Relaxed structures: P-3m1 SiTe2(0001) on Fm-3m TaC(100)

5 cells of SiTe2(0001) on 6 of TaC(100), with [1-100] along [011]; the film is strained by −0.1% and −3.9% in the plane and +2.3% along its normal. The learned potential PET-MAD placed the film on the substrate, for up to three pairs of terminations. DFT then relaxed up to 6 Å on each side of the interface, with the rest of the substrate held and the rest of the film rigid, and the same atoms of each slab alone.

The interface (36 C, 10 Si, 36 Ta and 20 Te atoms), relaxed in r2SCAN+rVV10:
102
Lattice="-6.3008 0 0 -3.1504 -9.4512 0 0 0 38.4" pbc="T T F"
C -9.447 -9.448 7.21
C -6.297 -9.448 7.21
C -6.297 -6.298 7.21
C -3.147 -6.298 7.21
C -6.297 -3.148 7.21
C -3.147 -3.148 7.21
Ta -7.872 -7.872 7.432
Ta -4.721 -7.872 7.432
Ta -7.872 -4.722 7.432
Ta -4.721 -4.722 7.432
Ta -4.721 -1.571 7.432
Ta -1.571 -1.571 7.432
C -7.875 -7.875 9.49
C -4.725 -7.875 9.49
C -4.725 -4.725 9.49
C -1.575 -4.725 9.49
C -4.725 -1.575 9.49
C -1.575 -1.575 9.49
Ta -6.3 -6.301 9.569
Ta -3.15 -6.301 9.569
Ta -6.3 -3.151 9.569
Ta -3.15 -3.151 9.569
Ta -3.15 0 9.569
Ta 0 0 9.569
Ta -7.876 -7.876 11.741
Ta -4.726 -7.876 11.741
C -6.301 -6.301 11.741
C -3.15 -6.301 11.741
Ta -4.726 -4.726 11.741
Ta -1.575 -4.726 11.741
C -6.301 -3.15 11.741
C -3.15 -3.15 11.741
Ta -4.726 -1.575 11.741
Ta -1.575 -1.575 11.741
C -3.15 0 11.741
C 0 0 11.741
C -7.878 -7.876 13.947
C -4.725 -7.877 13.947
C -4.721 -4.73 13.944
C -1.58 -4.721 13.945
C -4.723 -1.578 13.945
C -1.579 -1.572 13.945
Ta -6.307 -9.443 14.002
Ta -6.308 -6.296 13.993
Ta -3.14 -6.306 14.002
Ta -6.296 -3.154 13.99
Ta -3.153 -3.146 14.005
Ta -6.295 -0.009 13.995
C -3.155 -9.443 16.209
Ta -7.871 -7.875 16.177
Ta -4.728 -7.876 16.177
C -6.296 -6.309 16.206
C -3.154 -6.297 16.215
Ta -7.853 -4.735 16.169
Ta -4.751 -4.719 16.171
C -3.15 -3.152 16.214
C -6.301 -3.149 16.2
Ta -4.745 -1.566 16.171
Ta -1.554 -1.584 16.171
C -3.144 -0.007 16.214
Ta -3.149 -6.271 18.331
Ta -3.152 -3.153 18.301
Ta -3.15 -0.032 18.334
Ta -3.149 -9.425 18.355
C -7.878 -7.879 18.435
C -4.728 -7.873 18.43
Ta -6.301 -6.325 18.355
C -7.874 -4.725 18.426
C -4.733 -4.723 18.417
Ta -6.302 -3.149 18.356
C -4.733 -1.579 18.42
C -1.573 -1.575 18.425
Te -3.245 -8.847 21.319
Te -6.399 -6.855 21.315
Te -3.245 -5.066 21.277
Te -6.42 -3.126 21.313
Te -3.245 -1.172 21.279
Si -7.447 -5.045 22.927
Si -1.144 -1.219 22.929
Si -7.442 -8.848 22.977
Si -4.293 -6.869 22.97
Si -4.321 -3.137 22.992
Te -5.305 -8.784 24.532
Te -8.459 -6.942 24.532
Te -2.163 -3.141 24.504
Te -5.33 -5.018 24.557
Te -5.326 -1.262 24.556
Te -3.112 -8.839 28.071
Te -6.262 -6.949 28.071
Te -3.112 -5.059 28.071
Te -6.262 -3.168 28.071
Te -3.112 -1.278 28.071
Si -7.289 -8.839 29.723
Si -4.138 -6.949 29.723
Si -7.289 -5.059 29.723
Si -4.138 -3.168 29.723
Si -0.988 -1.278 29.723
Te -5.164 -8.838 31.36
Te -8.315 -6.947 31.36
Te -5.164 -5.057 31.36
Te -2.014 -3.167 31.36
Te -5.164 -1.277 31.36

The strained slab of P-3m1 SiTe2(0001) alone (10 Si and 20 Te atoms), relaxed in r2SCAN+rVV10:
30
Lattice="-6.3008 0 0 -3.1504 -9.4512 0 0 0 23.04" pbc="T T F"
Te -3.285 -8.794 6.452
Te -6.436 -6.903 6.452
Te -3.285 -5.013 6.452
Te -6.436 -3.123 6.452
Te -3.285 -1.233 6.452
Si -7.453 -8.793 8.079
Si -4.303 -6.903 8.079
Si -7.453 -5.013 8.079
Si -4.302 -3.123 8.079
Si -1.152 -1.233 8.079
Te -5.327 -8.797 9.709
Te -8.477 -6.907 9.709
Te -5.326 -5.016 9.709
Te -2.176 -3.126 9.709
Te -5.327 -1.236 9.709
Te -3.178 -8.81 13.215
Te -6.328 -6.92 13.215
Te -3.178 -5.03 13.215
Te -6.328 -3.14 13.215
Te -3.178 -1.25 13.215
Si -7.355 -8.81 14.867
Si -4.204 -6.92 14.867
Si -7.355 -5.03 14.867
Si -4.204 -3.14 14.867
Si -1.054 -1.25 14.867
Te -5.23 -8.809 16.504
Te -8.381 -6.919 16.504
Te -5.23 -5.029 16.504
Te -2.08 -3.138 16.504
Te -5.23 -1.248 16.504
